Relaxed structures from a DFT study of P on Si's site in SiC (P63mc)

They can include metastable forms and reference structures, such as a clean host or a free molecule. Learned potentials proposed many of the starting structures, and made any amorphous part.

A periodic cell (C48PSi47, charge +1), relaxed in r2SCAN:
96
Lattice="0 0 10.0772 9.2335 5.3309 0 0 10.6619 0" pbc="T T T"
Si 1.529 2.677 0.008
Si 4.612 2.663 0.003
Si 0 5.339 0.003
Si 3.078 5.332 0
Si 6.153 5.316 0.009
Si 1.553 8.002 0.009
Si 4.623 7.993 0.002
Si 7.706 8.007 0.008
Si 3.083 10.649 0.008
Si 6.155 10.662 0
Si 7.679 13.331 0.008
C -0.001 0 1.819
C 1.54 2.667 1.887
C 4.615 2.665 1.889
C 3.077 5.331 1.887
C 6.154 5.331 1.888
C 1.538 7.995 1.888
C 4.617 7.996 1.888
C 7.693 7.997 1.888
C 3.078 10.663 1.887
C 6.154 10.662 1.887
C 9.232 10.662 1.889
C 7.693 13.326 1.888
Si 3.078 1.778 2.522
Si 1.537 4.446 2.523
Si 4.612 4.44 2.523
Si 7.679 4.434 2.511
Si 3.079 7.106 2.522
Si 6.152 7.108 2.522
Si 9.232 7.123 2.51
Si 1.55 9.765 2.51
Si 4.617 9.772 2.523
Si 7.692 9.776 2.523
Si 6.151 12.436 2.523
Si 9.231 12.436 2.522
C 0 1.77 4.4
C 3.079 1.778 4.414
C 1.539 4.441 4.416
C 4.618 4.444 4.416
C 7.7 4.446 4.401
C 3.075 7.109 4.416
C 6.154 7.109 4.413
C 1.532 9.777 4.4
C 4.614 9.774 4.416
C 7.694 9.771 4.416
C 6.157 12.44 4.417
C 9.232 12.438 4.414
Si 0 0 5.027
Si 1.541 2.664 5.035
Si 4.618 2.667 5.038
Si 0 5.329 5.038
Si 3.078 5.331 5.04
Si 6.158 5.334 5.035
Si 1.536 7.997 5.034
Si 4.616 7.997 5.038
Si 7.694 7.994 5.035
Si 3.076 10.664 5.034
Si 6.156 10.662 5.04
Si 7.697 13.328 5.035
C 0 0 6.915
C 1.537 2.661 6.93
C 4.617 2.665 6.926
C 0.001 5.332 6.926
C 3.079 5.331 6.929
C 6.162 5.331 6.93
C 1.536 8.001 6.929
C 4.617 7.996 6.926
C 7.698 7.992 6.93
C 3.073 10.662 6.929
C 6.156 10.662 6.929
C 7.697 13.332 6.93
Si 1.532 0.884 7.542
Si 7.705 6.215 7.542
Si 0.001 8.895 7.542
Si 0.002 3.557 7.555
Si 3.079 3.553 7.554
Si 6.154 3.553 7.555
Si 1.54 6.221 7.554
Si 4.619 6.22 7.553
Si 3.081 8.884 7.555
Si 6.157 8.884 7.553
Si 4.617 11.551 7.554
Si 7.696 11.552 7.553
C 4.632 6.217 9.45
C 6.167 8.875 9.45
C 7.7 11.563 9.45
C 1.486 0.858 9.472
C 3.072 3.545 9.45
C 0.002 3.56 9.451
C 6.153 3.553 9.451
C 1.536 6.234 9.45
C 7.752 6.188 9.473
C 0 8.95 9.472
C 3.083 8.884 9.452
C 4.605 11.55 9.45
P 0.001 0 10.076

A periodic cell (C48PSi47, charge -1), relaxed in r2SCAN:
96
Lattice="0 0 10.0772 9.2335 5.3309 0 0 10.6619 0" pbc="T T T"
Si 1.489 2.65 0.024
Si 7.745 7.982 0.023
P 9.227 5.804 0.17
C 1.564 2.68 1.903
C 3.083 5.329 1.879
C 6.161 5.326 1.879
C 1.542 7.986 1.877
C 4.614 7.99 1.879
C 7.671 8.012 1.901
C 0.005 10.64 1.91
C 3.073 10.658 1.875
C 6.15 10.662 1.878
C 9.232 10.657 1.881
C 4.62 13.323 1.881
C 7.695 13.318 1.878
Si 0 1.791 2.443
Si 3.078 1.78 2.512
Si 1.546 4.442 2.513
Si 4.614 4.436 2.507
Si -0.001 7.106 2.506
Si 3.077 7.102 2.497
Si 6.152 7.112 2.511
Si 1.544 9.748 2.506
Si 4.618 9.765 2.502
Si 7.683 9.776 2.514
Si 6.157 12.435 2.497
Si 7.692 15.082 2.503
C 1.537 4.444 4.408
C 4.613 4.435 4.402
C 0 7.109 4.403
C 3.078 7.104 4.399
C 6.154 7.1 4.405
C 9.231 7.111 4.391
C 1.538 9.771 4.4
C 4.618 9.767 4.399
C 7.695 9.777 4.409
C 3.078 12.432 4.406
C 6.156 12.437 4.399
C 7.695 15.103 4.397
Si 0.001 0.006 5.024
Si 1.532 2.66 5.026
Si 0 5.335 5.032
Si 3.076 5.328 5.031
Si 6.154 5.325 5.026
Si 1.539 7.994 5.033
Si 4.618 7.991 5.029
Si 7.7 7.993 5.026
Si 3.081 10.657 5.026
Si 6.156 10.661 5.03
Si 4.616 13.321 5.032
Si 7.696 13.327 5.033
C 1.537 2.654 6.92
C 0.001 5.331 6.914
C 3.082 5.322 6.918
C 6.157 5.322 6.911
C 1.54 7.992 6.915
C 4.618 7.99 6.917
C 7.693 7.99 6.919
C 3.076 10.653 6.91
C 6.154 10.656 6.917
C 4.616 13.32 6.919
C 7.695 13.325 6.916
C 9.231 15.983 6.915
Si 0 3.555 7.547
Si 4.622 6.212 7.546
Si 7.7 6.205 7.537
Si 1.532 11.532 7.539
Si 4.613 11.541 7.546
Si 3.075 3.544 7.56
Si 1.543 6.217 7.551
Si 0.003 8.878 7.594
Si 3.077 8.876 7.55
Si 6.157 8.879 7.561
Si 7.695 11.55 7.551
Si 6.159 14.207 7.551
C 0.001 3.576 9.427
C 1.549 6.21 9.443
C 4.631 6.212 9.441
C 7.672 6.217 9.426
C 0.005 8.849 9.441
C 3.082 8.869 9.443
C 1.558 11.542 9.434
C 4.608 11.546 9.441
C 7.69 11.547 9.443
C 6.155 14.204 9.444
C 3.07 3.546 9.452
C 6.163 8.883 9.452
Si 0.001 5.334 10.062
Si 3.079 5.321 10.066
Si 6.155 5.307 10.067
Si 1.514 8.003 10.057
Si 4.626 7.989 10.067
Si 3.082 10.636 10.063
Si 6.156 10.658 10.066
Si 4.609 13.32 10.069
Si 7.723 13.339 10.058

A periodic cell (C48PSi47, charge +1), relaxed in r2SCAN:
96
Lattice="0 0 10.0772 9.2335 5.3309 0 0 10.6619 0" pbc="T T T"
C 1.484 2.634 1.905
C 4.602 2.662 1.886
C -0.001 5.335 1.885
C 3.068 5.321 1.886
C 6.149 5.327 1.885
C 9.231 5.393 1.906
C 1.534 8.009 1.886
C 4.629 7.992 1.886
C 7.749 7.964 1.906
C 3.081 10.659 1.885
C 6.165 10.651 1.886
C 7.697 13.339 1.886
Si 4.608 4.438 2.522
Si 7.676 4.446 2.528
Si 1.525 4.453 2.529
Si 3.075 7.107 2.522
Si 6.15 7.09 2.528
P 9.232 7.106 2.514
Si 1.552 9.778 2.528
Si 4.621 9.769 2.522
Si 7.705 9.783 2.529
Si 3.078 12.422 2.528
Si 6.153 12.437 2.521
Si 9.231 12.445 2.522
C 9.232 7.107 4.345
C 1.537 4.444 4.414
C 4.615 4.441 4.414
C 7.69 4.442 4.414
C 3.077 7.108 4.415
C 6.154 7.104 4.414
C 1.541 9.773 4.414
C 4.617 9.773 4.414
C 7.696 9.775 4.415
C 3.078 12.436 4.414
C 6.155 12.438 4.414
C 9.232 12.439 4.414
Si 1.552 2.673 5.029
Si 4.619 2.666 5.042
Si 0.001 5.335 5.045
Si 3.08 5.333 5.042
Si 6.151 5.328 5.044
Si 1.539 7.993 5.042
Si 4.615 7.997 5.042
Si 7.681 8.003 5.029
Si -0.001 10.646 5.029
Si 3.082 10.659 5.044
Si 6.154 10.663 5.042
Si 7.694 13.324 5.042
C 0 0.008 6.913
C 1.532 2.661 6.912
C 4.614 2.664 6.929
C 0 5.333 6.929
C 3.076 5.329 6.929
C 6.153 5.329 6.928
C 1.539 7.999 6.929
C 4.619 7.995 6.929
C 7.702 7.991 6.913
C 3.08 10.66 6.928
C 6.158 10.66 6.929
C 7.694 13.329 6.929
Si 0.001 3.556 7.549
Si 7.693 6.218 7.549
Si 1.542 11.549 7.549
Si 3.075 3.551 7.554
Si 6.154 3.553 7.559
Si 1.54 6.222 7.559
Si 4.615 6.218 7.559
Si 0.001 8.889 7.554
Si 3.081 8.884 7.559
Si 6.16 8.882 7.554
Si 4.62 11.549 7.559
Si 7.696 11.552 7.559
C 0.001 3.557 9.447
C 7.694 6.218 9.447
C 1.542 11.55 9.447
C 3.07 3.549 9.459
C 6.153 3.554 9.453
C 1.539 6.224 9.454
C 4.615 6.217 9.454
C 0.001 8.896 9.46
C 3.083 8.885 9.454
C 6.167 8.879 9.46
C 4.621 11.548 9.453
C 7.697 11.554 9.454
Si 0 0.012 10.06
Si 1.529 2.659 10.059
Si 0 5.337 10.072
Si 3.073 5.331 10.073
Si 6.151 5.328 10.072
Si 1.541 8.001 10.073
Si 4.619 7.992 10.073
Si 7.705 7.99 10.059
Si 3.083 10.659 10.071
Si 6.16 10.661 10.074
Si 4.614 13.323 10.073
Si 7.692 13.331 10.073

A periodic cell (C48PSi47, charge -1), relaxed in r2SCAN:
96
Lattice="0 0 10.0772 9.2335 5.3309 0 0 10.6619 0" pbc="T T T"
C 1.566 2.682 1.889
C 4.61 2.662 1.889
C 3.072 5.326 1.886
C 6.153 5.332 1.889
C 1.537 8.006 1.889
C 4.621 7.992 1.885
C 7.667 8.014 1.887
C 0.002 10.633 1.888
C 3.078 10.662 1.888
C 6.161 10.659 1.884
C 9.232 10.662 1.888
C 7.696 13.336 1.888
P 9.232 7.108 1.983
Si 1.534 4.445 2.533
Si 4.607 4.438 2.517
Si 7.689 4.445 2.532
Si 3.076 7.107 2.508
Si 6.152 7.105 2.533
Si 1.542 9.776 2.535
Si 4.624 9.767 2.513
Si 7.694 9.778 2.534
Si 3.075 12.435 2.534
Si 6.155 12.439 2.508
Si 9.232 12.446 2.519
C 1.532 4.446 4.417
C 4.609 4.437 4.41
C 7.688 4.444 4.417
C -0.001 7.116 4.412
C 3.076 7.108 4.407
C 6.153 7.1 4.417
C 9.231 7.107 4.428
C 1.545 9.776 4.419
C 4.623 9.768 4.407
C 7.7 9.778 4.418
C 3.078 12.431 4.418
C 6.156 12.439 4.407
Si -0.001 0.037 5.022
Si 1.505 2.646 5.021
Si 0.001 5.338 5.04
Si 3.072 5.329 5.037
Si 6.15 5.327 5.038
Si 1.54 8.003 5.04
Si 4.622 7.992 5.037
Si 7.725 7.978 5.022
Si 3.085 10.658 5.039
Si 6.161 10.659 5.037
Si 4.612 13.322 5.038
Si 7.693 13.334 5.04
C 1.543 2.666 6.924
C 0.001 5.337 6.92
C 3.078 5.329 6.924
C 6.151 5.325 6.919
C 1.54 7.998 6.928
C 4.617 7.994 6.924
C 7.689 7.998 6.926
C 0.001 10.657 6.926
C 3.084 10.657 6.918
C 6.157 10.66 6.924
C 4.617 13.324 6.925
C 7.696 13.328 6.927
Si 0 3.556 7.544
Si 7.692 6.217 7.545
Si 1.544 11.547 7.547
Si 3.074 3.549 7.561
Si 6.154 3.552 7.556
Si 1.54 6.221 7.554
Si 4.617 6.216 7.554
Si 0.002 8.891 7.564
Si 3.082 8.885 7.557
Si 6.16 8.882 7.562
Si 4.619 11.546 7.555
Si 7.696 11.551 7.555
C 0 3.583 9.425
C 3.071 3.55 9.45
C 4.614 6.217 9.45
C 7.67 6.205 9.425
C 1.564 11.536 9.429
C 6.152 3.552 9.452
C 1.538 6.226 9.45
C 0.002 8.892 9.453
C 3.083 8.883 9.453
C 6.163 8.883 9.451
C 4.621 11.548 9.45
C 7.698 11.556 9.451
Si 1.486 2.637 10.074
Si 4.607 2.663 10.074
Si 0.001 5.334 10.069
Si 3.071 5.325 10.072
Si 6.152 5.329 10.068
Si 9.232 5.391 10.074
Si 1.537 8.005 10.076
Si 4.626 7.994 10.072
Si 7.746 7.966 10.072
Si 3.082 10.66 10.068
Si 6.162 10.657 10.072
Si 7.697 13.336 10.075

A periodic cell (C92PSi91, charge +1), relaxed in r2SCAN:
184
Lattice="1.5389 7.9964 10.0772 10.7724 7.9964 0 -9.2335 10.6619 0" pbc="T T T"
P 0 -0.001 0
Si -1.529 2.677 0.009
Si 1.529 2.677 0.009
Si -3.072 5.328 0.001
Si 3.072 5.33 -0.001
Si 6.147 5.326 0.002
Si -4.606 7.992 0.001
Si 7.688 7.982 0.009
Si -6.15 10.646 0.009
Si -3.08 10.662 0
Si 6.155 10.663 0.002
Si -4.619 13.326 0.002
Si -1.54 13.331 0
Si 1.539 13.328 0.002
Si 4.618 13.331 0
Si -0.016 15.994 0.009
Si 3.093 15.995 0.008
C 1.539 18.658 1.82
C 1.539 2.666 1.888
C 0 5.333 1.887
C 3.077 5.33 1.887
C -4.614 7.996 1.888
C -1.538 7.998 1.886
C 1.54 7.999 1.886
C 4.619 7.997 1.887
C 7.694 7.995 1.888
C -6.155 10.661 1.887
C -3.078 10.662 1.887
C 0 10.664 1.884
C 3.08 10.664 1.886
C 6.157 10.662 1.889
C 9.234 10.663 1.888
C -4.618 13.327 1.889
C -1.539 13.328 1.888
C 1.539 13.328 1.888
C 4.618 13.328 1.888
C 7.697 13.327 1.889
C -3.08 15.991 1.889
C -0.001 15.991 1.887
C 3.079 15.991 1.887
Si -1.537 4.449 2.522
Si 1.539 4.449 2.521
Si -3.073 7.109 2.52
Si 0.001 7.112 2.516
Si 3.077 7.109 2.515
Si 6.149 7.105 2.522
Si -4.61 9.771 2.522
Si -1.536 9.775 2.517
Si 1.54 9.777 2.514
Si 4.616 9.774 2.518
Si 7.691 9.775 2.521
Si 10.773 9.789 2.512
Si -6.152 12.44 2.521
Si -3.078 12.438 2.52
Si 0 12.438 2.519
Si 3.079 12.438 2.52
Si 6.157 12.439 2.52
Si -4.62 15.104 2.521
Si -1.545 15.1 2.523
Si 1.539 15.1 2.521
Si 4.624 15.101 2.522
Si -0.015 17.76 2.513
Si 3.092 17.761 2.512
C 1.538 4.443 4.415
C 0 7.109 4.412
C 3.078 7.108 4.411
C -4.618 9.773 4.413
C -1.54 9.774 4.413
C 1.539 9.775 4.411
C 4.617 9.774 4.414
C 7.693 9.775 4.411
C -6.155 12.44 4.411
C -3.078 12.44 4.413
C -0.001 12.438 4.415
C 3.078 12.438 4.415
C 6.156 12.441 4.414
C 9.235 12.44 4.416
C -4.618 15.105 4.416
C -1.54 15.104 4.414
C 1.538 15.102 4.411
C 4.617 15.104 4.414
C 7.696 15.105 4.416
C -3.079 17.77 4.416
C 0.005 17.773 4.401
C 3.07 17.773 4.4
C 1.538 20.428 4.401
Si 0.001 5.334 5.037
Si -1.538 7.999 5.036
Si 1.539 7.999 5.022
Si 4.615 7.998 5.037
Si -3.079 10.663 5.037
Si -0.001 10.661 5.035
Si 3.077 10.661 5.036
Si 6.154 10.664 5.037
Si 9.231 10.663 5.034
Si -4.616 13.328 5.039
Si -1.539 13.326 5.039
Si 1.539 13.325 5.037
Si 4.617 13.327 5.039
Si 7.694 13.329 5.039
Si -6.156 15.995 5.037
Si -3.078 15.992 5.04
Si 0.001 15.99 5.034
Si 3.076 15.991 5.034
Si 6.156 15.993 5.039
Si -1.54 18.661 5.034
Si 1.538 18.658 5.037
Si 4.617 18.66 5.034
Si 3.08 21.323 5.033
C 1.539 7.997 6.916
C -3.078 10.663 6.926
C 0.001 10.658 6.933
C 3.077 10.658 6.933
C 6.156 10.663 6.926
C -4.619 13.329 6.927
C -1.54 13.325 6.928
C 1.539 13.326 6.926
C 4.618 13.325 6.928
C 7.696 13.328 6.928
C 10.776 13.331 6.933
C -6.159 15.997 6.933
C -3.079 15.993 6.928
C 0 15.995 6.922
C 3.079 15.995 6.922
C 6.159 15.993 6.928
C 9.239 15.994 6.933
C -4.621 18.66 6.933
C -1.539 18.66 6.923
C 1.539 18.66 6.92
C 4.615 18.659 6.921
C 0.004 21.326 6.923
C 3.077 21.324 6.921
Si 0.009 8.881 7.541
Si 3.069 8.881 7.542
Si -7.694 16.892 7.542
Si -1.54 11.549 7.556
Si 4.618 11.549 7.556
Si 1.539 11.554 7.556
Si 7.696 11.551 7.556
Si -3.078 14.215 7.557
Si -0.001 14.217 7.554
Si 3.078 14.217 7.554
Si 6.156 14.216 7.557
Si 9.231 14.215 7.557
Si -4.614 16.88 7.557
Si -1.538 16.883 7.554
Si 1.539 16.883 7.553
Si 4.618 16.883 7.554
Si 7.695 16.884 7.555
Si -3.078 19.55 7.554
Si 0.001 19.548 7.554
Si 3.077 19.547 7.554
Si 6.154 19.548 7.555
Si 1.542 22.212 7.554
Si 4.614 22.212 7.555
C 0 14.218 9.449
C 3.077 14.218 9.449
C -1.537 16.884 9.449
C 1.541 16.884 9.447
C 4.622 16.884 9.449
C -0.003 19.552 9.448
C 3.078 19.552 9.449
C 3.022 8.853 9.473
C -1.531 11.536 9.452
C 4.609 11.537 9.451
C 1.539 11.553 9.453
C -3.074 14.213 9.452
C 6.153 14.211 9.452
C 9.23 14.214 9.454
C 10.828 16.849 9.473
C -4.614 16.878 9.453
C 7.709 16.882 9.451
C -3.094 19.547 9.45
C 6.156 19.55 9.451
C -1.542 22.21 9.452
C 1.547 22.225 9.45
C 4.609 22.225 9.451
C 3.077 24.941 9.473
Si 1.539 13.336 10.076
Si 0.003 15.996 10.075
Si 3.081 15.996 10.075
Si 6.157 15.99 10.076
Si 1.539 18.66 10.073
Si 4.617 18.661 10.075

A periodic cell (C48PSi47, charge +1), relaxed in HSE06:
96
Lattice="0 0 10.0772 9.2335 5.3309 0 0 10.6619 0" pbc="T T T"
Si 1.529 2.677 0.008
Si 4.612 2.663 0.003
Si 0 5.339 0.003
Si 3.078 5.332 0
Si 6.153 5.316 0.009
Si 1.553 8.002 0.009
Si 4.623 7.993 0.002
Si 7.706 8.007 0.008
Si 3.083 10.649 0.008
Si 6.155 10.662 0
Si 7.679 13.331 0.008
C -0.001 0 1.819
C 1.54 2.667 1.887
C 4.615 2.665 1.889
C 3.077 5.331 1.887
C 6.154 5.331 1.888
C 1.538 7.995 1.888
C 4.617 7.996 1.888
C 7.693 7.997 1.888
C 3.078 10.663 1.887
C 6.154 10.662 1.887
C 9.232 10.662 1.889
C 7.693 13.326 1.888
Si 3.078 1.778 2.522
Si 1.537 4.446 2.523
Si 4.612 4.44 2.523
Si 7.679 4.434 2.511
Si 3.079 7.106 2.522
Si 6.152 7.108 2.522
Si 9.232 7.123 2.51
Si 1.55 9.765 2.51
Si 4.617 9.772 2.523
Si 7.692 9.776 2.523
Si 6.151 12.436 2.523
Si 9.231 12.436 2.522
C 0 1.77 4.4
C 3.079 1.778 4.414
C 1.539 4.441 4.416
C 4.618 4.444 4.416
C 7.7 4.446 4.401
C 3.075 7.109 4.416
C 6.154 7.109 4.413
C 1.532 9.777 4.4
C 4.614 9.774 4.416
C 7.694 9.771 4.416
C 6.157 12.44 4.417
C 9.232 12.438 4.414
Si 0 0 5.027
Si 1.541 2.664 5.035
Si 4.618 2.667 5.038
Si 0 5.329 5.038
Si 3.078 5.331 5.04
Si 6.158 5.334 5.035
Si 1.536 7.997 5.034
Si 4.616 7.997 5.038
Si 7.694 7.994 5.035
Si 3.076 10.664 5.034
Si 6.156 10.662 5.04
Si 7.697 13.328 5.035
C 0 0 6.915
C 1.537 2.661 6.93
C 4.617 2.665 6.926
C 0.001 5.332 6.926
C 3.079 5.331 6.929
C 6.162 5.331 6.93
C 1.536 8.001 6.929
C 4.617 7.996 6.926
C 7.698 7.992 6.93
C 3.073 10.662 6.929
C 6.156 10.662 6.929
C 7.697 13.332 6.93
Si 1.532 0.884 7.542
Si 7.705 6.215 7.542
Si 0.001 8.895 7.542
Si 0.002 3.557 7.555
Si 3.079 3.553 7.554
Si 6.154 3.553 7.555
Si 1.54 6.221 7.554
Si 4.619 6.22 7.553
Si 3.081 8.884 7.555
Si 6.157 8.884 7.553
Si 4.617 11.551 7.554
Si 7.696 11.552 7.553
C 4.632 6.217 9.45
C 6.167 8.875 9.45
C 7.7 11.563 9.45
C 1.486 0.858 9.472
C 3.072 3.545 9.45
C 0.002 3.56 9.451
C 6.153 3.553 9.451
C 1.536 6.234 9.45
C 7.752 6.188 9.473
C 0 8.95 9.472
C 3.083 8.884 9.452
C 4.605 11.55 9.45
P 0.001 0 10.076

A periodic cell (C48PSi47, net moment 1 μB), relaxed in HSE06:
96
Lattice="0 0 10.0772 9.2335 5.3309 0 0 10.6619 0" pbc="T T T"
Si 1.529 2.678 0.005
Si 6.156 5.317 0.005
Si 1.558 8.001 0.004
Si 7.709 8.011 0.004
Si 3.085 10.648 0.005
Si 7.683 13.335 0.005
C 0.001 0 1.821
C 1.539 2.665 1.886
C 4.616 2.664 1.887
C 0 5.332 1.887
C 3.077 5.33 1.885
C 6.154 5.332 1.886
C 1.54 7.995 1.886
C 4.617 7.996 1.887
C 7.693 7.998 1.886
C 3.079 10.662 1.886
C 6.155 10.662 1.885
C 7.695 13.326 1.886
Si 3.078 1.777 2.527
Si 1.538 4.445 2.525
Si 4.611 4.44 2.526
Si 7.679 4.434 2.512
Si 3.08 7.103 2.526
Si 6.152 7.109 2.526
Si 9.232 7.123 2.514
Si 1.551 9.766 2.515
Si 4.619 9.772 2.525
Si 7.692 9.778 2.526
Si 6.152 12.436 2.526
Si 9.232 12.436 2.526
C -0.001 1.77 4.402
C 3.076 1.777 4.416
C 1.539 4.442 4.416
C 4.617 4.443 4.417
C 7.7 4.447 4.399
C 0 7.108 4.416
C 3.077 7.108 4.417
C 6.154 7.108 4.416
C 1.533 9.778 4.403
C 4.616 9.775 4.416
C 7.693 9.773 4.417
C 6.157 12.44 4.416
Si 1.538 2.666 5.039
Si 4.618 2.666 5.042
Si 0.001 5.329 5.043
Si 3.077 5.33 5.044
Si 6.158 5.331 5.038
Si 9.232 5.331 5.029
Si 1.539 7.997 5.04
Si 4.614 7.999 5.043
Si 7.694 7.996 5.04
Si 3.078 10.662 5.04
Si 6.155 10.663 5.044
Si 7.696 13.33 5.038
C 1.531 2.659 6.933
C 4.61 2.662 6.928
C 3.075 5.328 6.932
C 6.157 5.328 6.931
C 9.229 5.329 6.917
C 1.532 7.998 6.932
C 4.614 7.993 6.929
C 7.692 7.99 6.931
C 3.067 10.659 6.933
C 6.152 10.661 6.932
C 9.229 10.662 6.929
C 7.693 13.331 6.931
Si 1.53 0.883 7.54
Si 6.15 3.551 7.547
Si 1.536 6.222 7.55
Si 7.7 6.217 7.536
Si 0.001 8.891 7.537
Si 3.079 8.882 7.547
Si 9.23 8.887 7.547
Si 4.612 11.552 7.55
Si 3.076 3.549 7.55
Si 4.62 6.218 7.552
Si 6.156 8.882 7.55
Si 7.696 11.554 7.552
C 3.074 3.545 9.449
C 0.005 3.563 9.449
C 6.157 3.554 9.447
C 1.542 6.234 9.449
C 3.088 8.885 9.449
C 6.169 8.88 9.449
C 4.608 11.551 9.449
C 1.489 0.86 9.472
C 4.636 6.218 9.45
C 7.755 6.193 9.469
C 0.008 8.951 9.47
C 7.704 11.568 9.45
P 0.001 0.002 10.075
Si 4.614 2.664 10.075
Si 0.003 5.34 10.076
Si 3.081 5.331 10.075
Si 4.627 7.994 10.076
Si 6.159 10.665 10.074

A periodic cell (C48PSi47, charge -1), relaxed in HSE06:
96
Lattice="0 0 10.0772 9.2335 5.3309 0 0 10.6619 0" pbc="T T T"
Si 1.49 2.651 0.021
Si 7.745 7.981 0.021
P 9.231 5.814 0.173
C 1.565 2.679 1.902
C 0 5.326 1.879
C 3.084 5.328 1.879
C 6.161 5.324 1.878
C 1.543 7.984 1.874
C 4.615 7.989 1.878
C 7.67 8.011 1.899
C 0.002 10.639 1.908
C 3.073 10.655 1.877
C 6.15 10.66 1.878
C 4.62 13.32 1.879
C 7.692 13.315 1.874
Si -0.001 1.79 2.442
Si 3.079 1.777 2.513
Si 1.545 4.442 2.515
Si 4.615 4.434 2.508
Si -0.001 7.107 2.504
Si 3.077 7.101 2.502
Si 6.151 7.108 2.512
Si 1.541 9.746 2.505
Si 4.617 9.764 2.506
Si 7.685 9.775 2.515
Si 6.156 12.433 2.502
Si 7.69 15.078 2.505
C 1.538 4.444 4.41
C 4.614 4.436 4.403
C -0.001 7.108 4.402
C 3.077 7.104 4.402
C 6.153 7.102 4.407
C 9.232 7.112 4.388
C 1.537 9.771 4.4
C 4.618 9.768 4.402
C 7.694 9.776 4.41
C 3.078 12.433 4.407
C 6.155 12.436 4.402
C 7.695 15.102 4.399
Si 0 0.008 5.021
Si 1.531 2.659 5.024
Si 0 5.334 5.031
Si 3.077 5.329 5.032
Si 6.155 5.326 5.024
Si 1.538 7.995 5.031
Si 4.617 7.991 5.03
Si 7.701 7.992 5.024
Si 3.079 10.657 5.024
Si 6.156 10.66 5.031
Si 4.617 13.321 5.031
Si 7.696 13.326 5.031
C 1.538 2.656 6.918
C 0.001 5.333 6.913
C 3.079 5.324 6.919
C 6.155 5.324 6.91
C 1.541 7.995 6.914
C 4.619 7.992 6.918
C 7.694 7.989 6.918
C -0.001 10.651 6.912
C 3.079 10.655 6.91
C 6.156 10.657 6.919
C 4.615 13.322 6.919
C 7.695 13.327 6.914
Si 0 3.556 7.548
Si 4.62 6.214 7.549
Si 7.701 6.204 7.535
Si 1.533 11.533 7.537
Si 4.616 11.544 7.549
Si 3.074 3.546 7.562
Si 1.541 6.221 7.555
Si 0.002 8.877 7.596
Si 3.077 8.878 7.551
Si 6.16 8.88 7.562
Si 7.696 11.552 7.555
Si 6.159 14.209 7.551
C 0 3.578 9.428
C 1.553 6.212 9.447
C 4.631 6.21 9.444
C 7.676 6.214 9.427
C 0.004 8.861 9.441
C 3.082 8.867 9.444
C 1.558 11.544 9.432
C 4.607 11.543 9.444
C 7.685 11.546 9.447
C 6.155 14.201 9.444
C 3.069 3.544 9.453
C 6.165 8.878 9.452
Si 0.001 5.338 10.06
Si 3.079 5.318 10.065
Si 6.157 5.305 10.065
Si 1.509 8.008 10.052
Si 4.627 7.988 10.065
Si 3.078 10.635 10.065
Si 6.154 10.652 10.064
Si 4.608 13.319 10.066
Si 7.727 13.341 10.052

A periodic cell (C48PSi47, charge +1), relaxed in DD-RSH-CAM:
96
Lattice="0 0 10.0772 9.2335 5.3309 0 0 10.6619 0" pbc="T T T"
Si 1.529 2.677 0.008
Si 4.612 2.663 0.003
Si 0 5.339 0.003
Si 3.078 5.332 0
Si 6.153 5.316 0.009
Si 1.553 8.002 0.009
Si 4.623 7.993 0.002
Si 7.706 8.007 0.008
Si 3.083 10.649 0.008
Si 6.155 10.662 0
Si 7.679 13.331 0.008
C -0.001 0 1.819
C 1.54 2.667 1.887
C 4.615 2.665 1.889
C 3.077 5.331 1.887
C 6.154 5.331 1.888
C 1.538 7.995 1.888
C 4.617 7.996 1.888
C 7.693 7.997 1.888
C 3.078 10.663 1.887
C 6.154 10.662 1.887
C 9.232 10.662 1.889
C 7.693 13.326 1.888
Si 3.078 1.778 2.522
Si 1.537 4.446 2.523
Si 4.612 4.44 2.523
Si 7.679 4.434 2.511
Si 3.079 7.106 2.522
Si 6.152 7.108 2.522
Si 9.232 7.123 2.51
Si 1.55 9.765 2.51
Si 4.617 9.772 2.523
Si 7.692 9.776 2.523
Si 6.151 12.436 2.523
Si 9.231 12.436 2.522
C 0 1.77 4.4
C 3.079 1.778 4.414
C 1.539 4.441 4.416
C 4.618 4.444 4.416
C 7.7 4.446 4.401
C 3.075 7.109 4.416
C 6.154 7.109 4.413
C 1.532 9.777 4.4
C 4.614 9.774 4.416
C 7.694 9.771 4.416
C 6.157 12.44 4.417
C 9.232 12.438 4.414
Si 0 0 5.027
Si 1.541 2.664 5.035
Si 4.618 2.667 5.038
Si 0 5.329 5.038
Si 3.078 5.331 5.04
Si 6.158 5.334 5.035
Si 1.536 7.997 5.034
Si 4.616 7.997 5.038
Si 7.694 7.994 5.035
Si 3.076 10.664 5.034
Si 6.156 10.662 5.04
Si 7.697 13.328 5.035
C 0 0 6.915
C 1.537 2.661 6.93
C 4.617 2.665 6.926
C 0.001 5.332 6.926
C 3.079 5.331 6.929
C 6.162 5.331 6.93
C 1.536 8.001 6.929
C 4.617 7.996 6.926
C 7.698 7.992 6.93
C 3.073 10.662 6.929
C 6.156 10.662 6.929
C 7.697 13.332 6.93
Si 1.532 0.884 7.542
Si 7.705 6.215 7.542
Si 0.001 8.895 7.542
Si 0.002 3.557 7.555
Si 3.079 3.553 7.554
Si 6.154 3.553 7.555
Si 1.54 6.221 7.554
Si 4.619 6.22 7.553
Si 3.081 8.884 7.555
Si 6.157 8.884 7.553
Si 4.617 11.551 7.554
Si 7.696 11.552 7.553
C 4.632 6.217 9.45
C 6.167 8.875 9.45
C 7.7 11.563 9.45
C 1.486 0.858 9.472
C 3.072 3.545 9.45
C 0.002 3.56 9.451
C 6.153 3.553 9.451
C 1.536 6.234 9.45
C 7.752 6.188 9.473
C 0 8.95 9.472
C 3.083 8.884 9.452
C 4.605 11.55 9.45
P 0.001 0 10.076
